Relaxed surfaces of NbO13Ba3Sr2Sc4 (P2/m)

Miller indices refer to the conventional cell with roughly a = 9.1 Å, b = 4.1 Å, c = 9.1 Å, beta = 90.3°. A slab's termination, or an adsorbate's site, needn't be the most stable one. Unless it was free, the lattice is the bulk crystal's, which may come from another functional.

A (101) slab with Ba4Sr2O4 beyond the crystal's formula (Ba16Nb4O56Sc16Sr10, net moment 5.4 μB), relaxed in r2SCAN:
102
Lattice="8.1742 0 0 0 12.8621 0 0 0 32.7875" pbc="T T F"
Sr 2.044 4.389 7.955
O 0.276 5.784 8.65
O 3.811 5.784 8.65
Ba 6.131 7.11 9.072
Ba 2.044 7.644 9.353
O 2.044 4.248 10.322
O 6.131 4.862 10.536
Sc 0.053 5.043 10.543
Sc 4.034 5.043 10.543
Ba 6.131 11.533 10.584
Ba 2.044 11.609 10.625
O 0.169 6.887 11.306
O 3.918 6.887 11.306
O 4.102 0.733 11.406
O 8.159 0.733 11.406
O 6.131 8.899 11.51
O 2.044 9.122 11.603
Sc 4.104 8.886 11.944
Sc 8.157 8.886 11.944
Sr 2.044 2.502 12.076
Sr 6.131 2.549 12.08
O 4.161 10.957 12.214
O 8.101 10.957 12.214
O 0.018 4.077 12.404
O 4.069 4.077 12.404
Ba 6.131 6.267 13.063
O 2.044 12.678 13.143
Nb 4.096 12.763 13.134
Nb 8.165 12.763 13.134
Ba 2.044 6.348 13.249
O 6.131 12.757 13.185
O 4.099 8.535 13.907
O 8.162 8.535 13.907
O 0.028 1.648 14.036
O 4.059 1.648 14.036
Sc 0.003 3.738 14.378
Sc 4.084 3.738 14.378
Sr 2.044 10.176 14.377
Sr 6.131 10.194 14.413
O 6.131 3.623 14.505
O 2.044 3.687 14.574
O -0.001 11.777 14.934
O 4.088 11.777 14.934
O 4.133 5.729 15.093
O 8.128 5.729 15.093
Sc 4.111 7.583 15.75
Sc 8.151 7.583 15.75
Ba 2.044 1.142 15.806
Ba 6.131 1.121 15.792
O 2.044 7.955 15.882
O 6.131 8.078 15.948
O 2.044 10.957 16.839
O 6.131 11.08 16.906
Ba 6.131 5.031 16.982
Ba 2.044 5.051 16.996
Sc 0.024 11.452 17.038
Sc 4.064 11.452 17.038
O 0.046 0.443 17.694
O 4.041 0.443 17.694
O 0.001 7.258 17.853
O 4.086 7.258 17.853
O 6.131 2.486 18.213
O 2.044 2.55 18.282
Sc 4.091 2.435 18.41
Sc 8.171 2.435 18.41
Sr 2.044 8.841 18.374
Sr 6.131 8.859 18.41
O 4.115 4.525 18.752
O 8.146 4.525 18.752
O 0.012 10.5 18.881
O 4.075 10.5 18.881
Ba 6.131 12.687 19.538
O 2.044 6.278 19.603
O 6.131 6.357 19.644
Nb 0.009 6.272 19.654
Nb 4.078 6.272 19.654
Ba 2.044 12.767 19.724
O 4.105 2.096 20.384
O 8.156 2.096 20.384
O 0.074 8.078 20.573
O 4.013 8.078 20.573
Sr 2.044 3.624 20.707
Sr 6.131 3.671 20.712
Sc 0.017 10.149 20.844
Sc 4.07 10.149 20.844
O 6.131 9.913 21.185
O 2.044 10.136 21.277
O 0.015 5.44 21.381
O 4.072 5.44 21.381
O 4.256 12.148 21.482
O 8.005 12.148 21.482
Sc 4.14 1.13 22.245
Sc 8.121 1.13 22.245
Ba 6.131 7.426 22.163
Ba 2.044 7.502 22.203
O 2.044 1.311 22.252
O 6.131 1.925 22.466
Ba 6.131 11.391 23.435
Ba 2.044 11.925 23.715
O 4.363 0.389 24.138
O 7.898 0.389 24.138
Sr 6.131 1.784 24.833

A (101) slab with Ba2Sr2O2 beyond the crystal's formula (Ba8Nb2O28Sc8Sr6, net moment 0.2 μB), relaxed in r2SCAN:
52
Lattice="4.0871 0 0 0 12.8621 0 0 0 32.7875" pbc="T T F"
Sr 2.044 4.117 7.976
O 0 5.35 8.521
Ba 2.044 7.459 9.356
O 2.044 4.539 10.406
Sc 0 4.984 10.549
Ba 2.044 11.641 10.601
O 0 6.902 11.122
O 0 0.738 11.442
O 2.044 8.962 11.502
Sc 0 8.911 11.91
Sr 2.044 2.498 12.085
O 0 10.937 12.178
O 0 4.103 12.418
Ba 2.044 6.295 13.189
O 2.044 12.703 13.19
Nb 0 12.753 13.154
O 0 8.481 13.854
O 0 1.662 14.071
Sc 0 3.724 14.395
Sr 2.044 10.191 14.395
O 2.044 3.686 14.545
O 0 11.723 14.948
O 0 5.741 15.086
Sc 0 7.591 15.74
Ba 2.044 1.133 15.79
O 2.044 8.03 15.884
O 2.044 11.005 16.903
Ba 2.044 5.04 16.997
Sc 0 11.444 17.047
O 0 0.432 17.702
O 0 7.312 17.839
O 2.044 2.487 18.242
Sc 0 2.449 18.393
Sr 2.044 8.844 18.392
O 0 4.511 18.716
O 0 10.554 18.934
Nb 0 6.282 19.633
O 2.044 6.332 19.597
Ba 2.044 12.74 19.598
O 0 2.07 20.369
O 0 8.098 20.61
Sr 2.044 3.675 20.702
Sc 0 10.124 20.878
O 0 5.435 21.345
O 2.044 10.073 21.285
O 0 12.133 21.665
Sc 0 1.189 22.238
Ba 2.044 7.394 22.186
O 2.044 1.634 22.382
Ba 2.044 11.576 23.432
O 0 0.823 24.266
Sr 2.044 2.056 24.811

A (101) slab with Ba2Sr4O4 beyond the crystal's formula (Ba14Nb4O56Sc16Sr12, net moment 5.7 μB), relaxed in r2SCAN:
102
Lattice="8.1742 0 0 0 12.8621 0 0 0 32.7875" pbc="T T F"
Sr 2.044 4.224 7.942
Sr 6.131 4.178 7.961
O 0.002 5.356 8.508
O 4.085 5.356 8.508
Ba 6.131 7.458 9.357
Ba 2.044 7.563 9.423
O 2.044 4.456 10.339
O 6.131 4.522 10.381
Sc 0.005 4.991 10.552
Sc 4.082 4.991 10.552
Ba 6.131 11.7 10.561
O 4.099 6.911 11.105
O 8.162 6.911 11.105
O 6.131 8.989 11.421
O 4.297 0.808 11.462
O 7.965 0.808 11.462
O 2.044 8.814 11.681
Sc 0 8.944 11.935
Sc 4.087 8.944 11.935
Sr 2.044 2.474 12.058
Sr 6.131 2.505 12.125
O 4.217 10.961 12.324
O 8.044 10.961 12.324
O 0.035 4.109 12.407
O 4.052 4.109 12.407
Nb 0.019 12.754 13.08
O 2.044 12.772 13.144
Nb 4.068 12.754 13.08
Ba 6.131 6.34 13.207
Ba 2.044 6.374 13.22
O 6.131 12.725 13.277
O 4.144 8.469 13.847
O 8.117 8.469 13.847
O 0.017 1.64 14.052
O 4.07 1.64 14.052
Sc 0.01 3.732 14.382
Sc 4.077 3.732 14.382
Sr 2.044 10.217 14.364
Sr 6.131 10.261 14.384
O 6.131 3.656 14.532
O 2.044 3.646 14.574
O 0.03 11.795 14.977
O 4.057 11.795 14.977
O 4.099 5.734 15.07
O 8.162 5.734 15.07
Ba 2.044 1.11 15.78
Ba 6.131 1.099 15.765
Sc 4.103 7.586 15.754
Sc 8.158 7.586 15.754
O 2.044 8.013 15.844
O 6.131 8.048 15.897
O 2.044 10.987 16.891
O 6.131 11.022 16.944
Ba 2.044 5.074 17.023
Ba 6.131 5.063 17.008
Sc 0.016 11.449 17.033
Sc 4.071 11.449 17.033
O 0.012 0.439 17.717
O 4.075 0.439 17.717
O 4.117 7.24 17.811
O 8.144 7.24 17.811
O 6.131 2.527 18.213
O 2.044 2.517 18.256
Sc 4.098 2.441 18.406
Sc 8.164 2.441 18.406
Sr 2.044 8.774 18.404
Sr 6.131 8.818 18.424
O 4.104 4.533 18.736
O 8.157 4.533 18.736
O 0.057 10.566 18.941
O 4.03 10.566 18.941
O 2.044 6.31 19.51
O 6.131 6.263 19.643
Ba 2.044 12.695 19.58
Ba 6.131 12.661 19.567
Nb 4.106 6.281 19.707
Nb 8.155 6.281 19.707
O 4.122 2.064 20.38
O 8.14 2.064 20.38
O 0.13 8.074 20.463
O 3.957 8.074 20.463
Sr 2.044 3.668 20.663
Sr 6.131 3.699 20.73
Sc 0 10.091 20.852
Sc 4.088 10.091 20.852
O 6.131 10.221 21.106
O 0.21 5.365 21.325
O 3.878 5.365 21.325
O 2.044 10.046 21.367
O 0.012 12.124 21.683
O 4.075 12.124 21.683
Sc 4.092 1.182 22.236
Sc 8.169 1.182 22.236
Ba 2.044 7.335 22.227
O 2.044 1.651 22.407
O 6.131 1.717 22.449
Ba 6.131 11.472 23.365
Ba 2.044 11.577 23.43
O 4.089 0.817 24.28
O 8.172 0.817 24.28
Sr 6.131 1.948 24.846
Sr 2.044 1.994 24.827

A (101) slab with Ba4Sr2O4 beyond the crystal's formula (Ba16Nb4O56Sc16Sr10, net moment 0.2 μB), relaxed in r2SCAN:
102
Lattice="4.0871 0 0 0 25.7242 0 0 0 32.7875" pbc="T T F"
Sr 2.044 4.068 8.002
O 0 5.28 8.533
O 0 18.896 8.721
Ba 2.044 20.176 9.039
Ba 2.044 7.408 9.368
O 2.044 4.473 10.415
Sc 0 17.969 10.44
Sc 0 4.942 10.58
Ba 2.044 11.556 10.633
O 2.044 17.563 10.577
Ba 2.044 24.533 10.638
O 0 6.875 11.101
O 0 13.509 11.355
O 0 19.779 11.399
O 2.044 21.98 11.44
O 0 0.797 11.48
O 2.044 8.932 11.493
Sc 0 8.863 11.929
Sc 0 21.754 11.931
Sr 2.044 15.488 12.008
Sr 2.044 2.481 12.157
O 0 10.886 12.184
O 0 23.872 12.177
O 0 16.9 12.405
O 0 4.134 12.466
Ba 2.044 19.084 13.011
Nb 0 12.753 13.113
Ba 2.044 6.26 13.244
O 2.044 12.668 13.157
Nb 0 25.62 13.187
O 2.044 25.594 13.204
O 0 8.436 13.861
O 0 21.475 13.903
O 0 14.48 14.017
O 0 1.667 14.09
Sc 0 16.592 14.349
Sc 0 3.719 14.447
Sr 2.044 10.186 14.393
Sr 2.044 23.042 14.43
O 2.044 16.484 14.537
O 2.044 3.69 14.572
O 0 11.709 14.911
O 0 24.648 14.963
O 0 5.736 15.131
O 0 18.582 15.076
Ba 2.044 14.007 15.742
Sc 0 20.445 15.69
Sc 0 7.585 15.775
Ba 2.044 1.106 15.863
O 2.044 8.032 15.902
O 2.044 20.879 15.909
O 2.044 11.003 16.885
Ba 2.044 17.929 16.924
O 2.044 23.88 16.879
Ba 2.044 5.028 17.046
Sc 0 11.45 17.013
Sc 0 24.314 17.097
O 0 0.453 17.712
O 0 13.299 17.657
O 0 20.111 17.824
O 0 7.326 17.876
O 2.044 15.345 18.216
O 2.044 2.551 18.251
Sc 0 15.316 18.34
Sc 0 2.443 18.438
Sr 2.044 8.849 18.395
Sr 2.044 21.717 18.358
O 0 17.368 18.697
O 0 4.555 18.771
O 0 10.599 18.927
O 0 23.284 18.884
Ba 2.044 12.775 19.544
O 2.044 6.367 19.63
Nb 0 19.139 19.6
O 2.044 19.166 19.584
Nb 0 6.282 19.675
Ba 2.044 25.675 19.776
O 0 14.901 20.321
O 0 2.135 20.382
O 0 8.149 20.604
Sr 2.044 16.553 20.63
O 0 20.887 20.611
Sr 2.044 3.547 20.78
Sc 0 10.172 20.858
Sc 0 23.006 20.856
O 2.044 10.103 21.295
O 0 18.238 21.307
O 2.044 22.779 21.348
O 0 5.526 21.432
O 0 24.98 21.389
O 0 12.16 21.687
Ba 2.044 20.226 22.149
O 2.044 1.472 22.21
Ba 2.044 7.479 22.155
Sc 0 14.093 22.208
Sc 0 1.066 22.348
O 2.044 14.562 22.373
Ba 2.044 11.627 23.42
Ba 2.044 24.583 23.749
O 0 0.139 24.066
O 0 13.755 24.254
Sr 2.044 14.967 24.785

A (101) slab with Ba2Sr2O4 beyond the crystal's formula (Ba14Nb4O56Sc16Sr10, net moment 3.8 μB), relaxed in r2SCAN:
100
Lattice="8.1742 0 0 0 12.8621 0 0 0 32.7875" pbc="T T F"
Sr 2.044 4.553 7.88
O 0.291 5.89 8.677
O 3.796 5.89 8.677
Ba 6.131 7.191 9.135
Ba 2.044 7.754 9.419
O 2.044 4.229 10.225
Sc 0.053 5.07 10.524
Sc 4.034 5.07 10.524
O 6.131 4.824 10.566
Ba 6.131 11.607 10.588
O 0.11 6.908 11.309
O 3.977 6.908 11.309
O 6.131 8.956 11.401
O 4.257 0.883 11.475
O 8.004 0.883 11.475
O 2.044 8.939 11.824
Sr 2.044 2.387 11.852
Sc 4.105 8.93 11.976
Sc 8.156 8.93 11.976
Sr 6.131 2.535 12.106
O 4.244 10.985 12.324
O 8.018 10.985 12.324
O 0.132 4.092 12.403
O 3.955 4.092 12.403
Ba 6.131 6.317 13.086
Nb 0.016 12.772 13.075
O 2.044 12.768 13.13
Nb 4.071 12.772 13.075
Ba 2.044 6.45 13.23
O 6.131 12.778 13.227
O 4.178 8.533 13.908
O 8.083 8.533 13.908
O 0.021 1.663 14.126
O 4.066 1.663 14.126
Sc 0.045 3.74 14.309
Sc 4.042 3.74 14.309
Sr 2.044 10.209 14.315
Sr 6.131 10.256 14.413
O 6.131 3.64 14.551
O 2.044 3.604 14.872
O 0.012 11.843 14.97
O 4.075 11.843 14.97
O 4.115 5.71 15.093
O 8.146 5.71 15.093
Ba 6.131 0.991 15.736
Ba 2.044 1.02 15.768
Sc 4.121 7.581 15.753
Sc 8.14 7.581 15.753
O 2.044 7.97 15.842
O 6.131 8.058 15.968
O 2.044 10.977 16.819
O 6.131 11.065 16.945
Ba 6.131 5.153 17.019
Sc 0.034 11.454 17.034
Sc 4.053 11.454 17.034
Ba 2.044 5.182 17.051
O 0.028 0.463 17.694
O 4.059 0.463 17.694
O 4.099 7.192 17.817
O 8.162 7.192 17.817
O 6.131 2.569 17.916
O 2.044 2.533 18.237
Sr 2.044 8.779 18.375
Sc 4.132 2.433 18.478
Sc 8.129 2.433 18.478
Sr 6.131 8.826 18.473
O 4.108 4.51 18.662
O 8.153 4.51 18.662
O 0.091 10.502 18.879
O 3.996 10.502 18.879
O 2.044 6.257 19.561
Ba 6.131 12.585 19.558
Nb 4.103 6.263 19.712
O 6.131 6.267 19.658
Nb 8.158 6.263 19.712
Ba 2.044 12.718 19.702
O 4.219 2.081 20.384
O 8.042 2.081 20.384
O 0.156 8.049 20.464
O 3.931 8.049 20.464
Sr 2.044 3.638 20.681
Sc 0.018 10.105 20.812
Sc 4.069 10.105 20.812
Sr 6.131 3.786 20.936
O 6.131 10.096 20.964
O 0.17 5.29 21.312
O 3.917 5.29 21.312
O 2.044 10.079 21.386
O 4.197 12.127 21.478
O 8.065 12.127 21.478
O 2.044 1.349 22.222
Ba 2.044 7.428 22.2
Sc 4.14 1.103 22.263
Sc 8.121 1.103 22.263
O 6.131 1.944 22.562
Ba 6.131 11.281 23.368
Ba 2.044 11.844 23.652
O 4.378 0.283 24.111
O 7.883 0.283 24.111
Sr 6.131 1.62 24.908

A (101) slab with Ba6Sc2Sr2O10 beyond the crystal's formula (Ba18Nb4O62Sc18Sr10, net moment 5.9 μB), relaxed in r2SCAN:
112
Lattice="4.0871 0 0 0 25.7242 0 0 0 35.2366" pbc="T T F"
Ba 2.044 0.424 8.231
O 0 2.23 8.727
Sr 2.044 3.886 9.335
O 0 5.437 9.827
O 0 18.839 9.949
O 0 25.263 9.854
Ba 2.044 20.092 10.268
Sc 0 1.34 10.594
Ba 2.044 7.364 10.559
O 2.044 1.739 10.733
O 2.044 4.689 11.734
Sc 0 17.934 11.692
Sc 0 5.059 11.828
O 2.044 17.55 11.811
Ba 2.044 24.512 11.773
Ba 2.044 11.573 11.853
O 0 6.947 12.424
O 0 0.845 12.64
O 0 13.575 12.611
O 0 19.763 12.614
O 2.044 21.946 12.565
O 2.044 9.008 12.73
Sc 0 21.732 13.139
Sc 0 8.907 13.167
Sr 2.044 2.478 13.286
Sr 2.044 15.464 13.261
O 0 10.949 13.417
O 0 23.869 13.426
O 0 16.908 13.649
O 0 4.095 13.669
Ba 2.044 19.065 14.254
Ba 2.044 6.264 14.418
O 2.044 12.702 14.388
Nb 0 12.776 14.354
Nb 0 25.583 14.421
O 2.044 25.568 14.405
O 0 8.506 15.113
O 0 21.462 15.1
O 0 1.62 15.276
O 0 14.493 15.272
Sc 0 3.71 15.631
Sr 2.044 10.194 15.633
Sc 0 16.594 15.597
Sr 2.044 23.051 15.66
O 2.044 3.653 15.816
O 2.044 16.494 15.779
O 0 11.749 16.152
O 0 24.629 16.2
O 0 5.729 16.315
O 0 18.588 16.307
Sc 0 20.449 16.912
Sc 0 7.579 16.979
Ba 2.044 14.004 17.006
Ba 2.044 1.111 17.068
O 2.044 8.021 17.131
O 2.044 20.894 17.118
O 2.044 11.014 18.106
O 2.044 23.865 18.119
Ba 2.044 5.031 18.231
Ba 2.044 17.924 18.169
Sc 0 11.456 18.258
Sc 0 24.31 18.324
O 0 0.447 18.93
O 0 13.306 18.921
O 0 20.13 19.036
O 0 7.286 19.084
O 2.044 15.382 19.421
O 2.044 2.54 19.457
Sc 0 2.441 19.64
Sr 2.044 8.841 19.603
Sc 0 15.325 19.606
Sr 2.044 21.709 19.577
O 0 4.542 19.964
O 0 17.415 19.961
O 0 10.529 20.124
O 0 23.297 20.136
O 2.044 6.332 20.848
Ba 2.044 12.771 20.818
Nb 0 19.176 20.816
O 2.044 19.191 20.831
Nb 0 6.259 20.883
Ba 2.044 25.694 20.983
O 0 2.126 21.588
O 0 14.94 21.567
O 0 8.086 21.82
O 0 20.891 21.811
Sr 2.044 3.571 21.975
Sr 2.044 16.556 21.95
Sc 0 10.128 22.069
Sc 0 23.027 22.097
O 2.044 10.027 22.507
O 0 5.46 22.625
O 0 18.19 22.597
O 0 24.996 22.623
O 2.044 22.813 22.672
O 0 12.088 22.813
O 2.044 1.485 23.426
Ba 2.044 7.462 23.384
Sc 0 13.976 23.409
Sc 0 1.101 23.545
O 2.044 14.346 23.503
Ba 2.044 20.248 23.463
O 2.044 17.296 24.504
Sc 0 17.695 24.642
Ba 2.044 11.671 24.678
Ba 2.044 24.667 24.969
O 0 0.196 25.288
O 0 13.598 25.409
O 0 19.497 25.383
Sr 2.044 15.149 25.902
O 0 16.805 26.51
Ba 2.044 18.611 27.006

A (101) slab with Ba7NbSc2Sr4O13 beyond the crystal's formula (Ba16Nb4O52Sc14Sr10, net moment 6.3 μB), relaxed in r2SCAN:
96
Lattice="4.0871 0 0 0 25.7242 0 0 0 32.7875" pbc="T T F"
Sr 2.044 4.013 8.031
O 0 5.247 8.562
Ba 2.044 7.361 9.364
Ba 2.044 20.482 9.521
O 2.044 4.462 10.455
Sc 0 4.918 10.603
Ba 2.044 11.498 10.603
Ba 2.044 24.61 10.632
O 0 20.06 11.019
O 0 6.854 11.105
O 0 13.477 11.334
O 0 0.892 11.548
O 2.044 8.9 11.497
O 2.044 22.055 11.557
Sc 0 8.824 11.924
Sc 0 21.878 11.955
Sr 2.044 15.271 12.112
Sr 2.044 2.5 12.2
O 0 10.849 12.163
O 0 23.956 12.207
O 0 16.899 12.339
O 0 4.168 12.522
Ba 2.044 18.98 12.889
Nb 0 12.693 13.096
O 2.044 12.656 13.122
O 2.044 25.647 13.248
Nb 0 25.667 13.231
Ba 2.044 6.235 13.253
O 0 8.425 13.868
O 0 21.505 13.907
O 0 14.469 13.957
O 0 1.696 14.183
Sc 0 16.584 14.272
Sr 2.044 10.15 14.383
O 2.044 16.478 14.448
Sc 0 3.73 14.499
Sr 2.044 23.065 14.453
O 2.044 3.711 14.627
O 0 11.684 14.89
O 0 18.599 14.933
O 0 24.691 15.012
O 0 5.744 15.182
Sc 0 20.436 15.644
Ba 2.044 13.993 15.725
Sc 0 7.596 15.787
Ba 2.044 1.112 15.915
O 2.044 8.04 15.921
O 2.044 20.867 15.884
O 2.044 10.995 16.866
Ba 2.044 17.923 16.873
O 2.044 23.892 16.903
Sc 0 11.439 17
Ba 2.044 5.042 17.062
Sc 0 24.323 17.144
O 0 13.291 17.605
O 0 20.068 17.776
O 0 0.436 17.855
O 0 7.351 17.898
O 2.044 15.324 18.16
O 2.044 2.557 18.339
Sc 0 15.305 18.289
Sr 2.044 21.695 18.335
Sr 2.044 8.885 18.405
Sc 0 2.451 18.515
O 0 17.339 18.605
O 0 4.566 18.831
O 0 10.61 18.92
O 0 23.254 18.88
Ba 2.044 12.8 19.535
O 2.044 19.113 19.54
Nb 0 19.092 19.556
Nb 0 6.342 19.692
O 2.044 6.379 19.665
Ba 2.044 0.055 19.898
O 0 14.867 20.265
O 0 2.136 20.449
O 0 8.186 20.624
Sr 2.044 16.535 20.587
O 0 20.803 20.581
Sr 2.044 3.764 20.675
Sc 0 22.881 20.832
Sc 0 10.211 20.863
O 0 18.143 21.24
O 2.044 22.704 21.23
O 2.044 10.134 21.29
O 0 5.558 21.453
O 0 12.181 21.682
O 0 24.699 21.768
Ba 2.044 7.537 22.184
Sc 0 14.117 22.184
Ba 2.044 20.149 22.156
O 2.044 14.573 22.333
Ba 2.044 24.277 23.266
Ba 2.044 11.674 23.424
O 0 13.788 24.226
Sr 2.044 15.022 24.756

A (101) slab with Ba4Sc2Sr2O8 beyond the crystal's formula (Ba7NbO21Sc6Sr4, net moment 3 μB), relaxed in r2SCAN:
39
Lattice="4.0871 0 0 0 12.8621 0 0 0 28.7578" pbc="T T F"
Ba 2.044 0.47 8.223
O 0 2.291 8.759
Sr 2.044 3.901 9.348
O 0 12.48 9.826
O 0 5.422 9.866
Ba 2.044 7.345 10.532
Sc 0 1.387 10.598
O 2.044 1.764 10.762
Ba 2.044 11.547 11.639
O 2.044 4.676 11.783
Sc 0 5.054 11.857
O 0 6.935 12.444
O 0 0.94 12.693
O 2.044 8.998 12.701
Sc 0 8.94 13.076
Sr 2.044 2.486 13.29
O 0 11.019 13.345
O 0 4.096 13.739
Ba 2.044 6.328 14.379
Nb 0 12.759 14.379
O 2.044 12.759 14.379
O 0 8.559 15.019
O 0 1.637 15.413
Sr 2.044 10.169 15.468
Sc 0 3.715 15.682
O 2.044 3.657 16.057
O 0 11.716 16.065
O 0 5.72 16.314
Sc 0 7.602 16.901
O 2.044 7.979 16.975
Ba 2.044 1.108 17.119
O 2.044 10.892 17.996
Ba 2.044 5.311 18.225
Sc 0 11.268 18.16
O 0 0.175 18.932
O 0 7.233 18.892
Sr 2.044 8.754 19.41
O 0 10.365 19.999
Ba 2.044 12.185 20.535

A (101) slab with Ba5NbSc2Sr2O11 beyond the crystal's formula (Ba8Nb2O24Sc6Sr4, net moment 0.9 μB), relaxed in r2SCAN:
44
Lattice="4.0871 0 0 0 12.8621 0 0 0 29.9343" pbc="T T F"
Ba 2.044 1.136 8.103
Ba 2.044 5.243 9.203
O 0 0.757 9.575
O 0 7.259 10.014
O 2.044 2.735 10.134
Sc 0 2.556 10.531
O 0 4.629 10.759
Sr 2.044 8.918 10.767
O 0 10.583 11.014
Ba 2.044 12.591 11.545
Nb 0 6.374 11.747
O 2.044 6.362 11.754
O 0 2.181 12.48
O 0 8.128 12.649
Sc 0 10.216 12.937
Sr 2.044 3.78 13.006
O 2.044 10.118 13.125
O 0 5.394 13.518
O 0 12.215 13.626
Sc 0 1.199 14.274
Ba 2.044 7.596 14.418
O 2.044 1.639 14.495
O 2.044 4.637 15.439
Ba 2.044 11.542 15.516
Sc 0 5.078 15.66
O 0 6.923 16.308
O 0 0.882 16.416
O 2.044 9.02 16.81
Sr 2.044 2.496 16.928
Sc 0 8.922 16.998
O 0 11.01 17.285
O 0 4.095 17.455
Nb 0 12.764 18.188
O 2.044 12.776 18.18
Ba 2.044 6.547 18.389
O 0 8.555 18.92
O 0 1.647 19.175
Sr 2.044 10.221 19.167
Sc 0 3.72 19.404
O 2.044 3.541 19.801
O 0 11.88 19.921
O 0 5.519 20.359
Ba 2.044 1.033 20.732
Ba 2.044 5.14 21.832
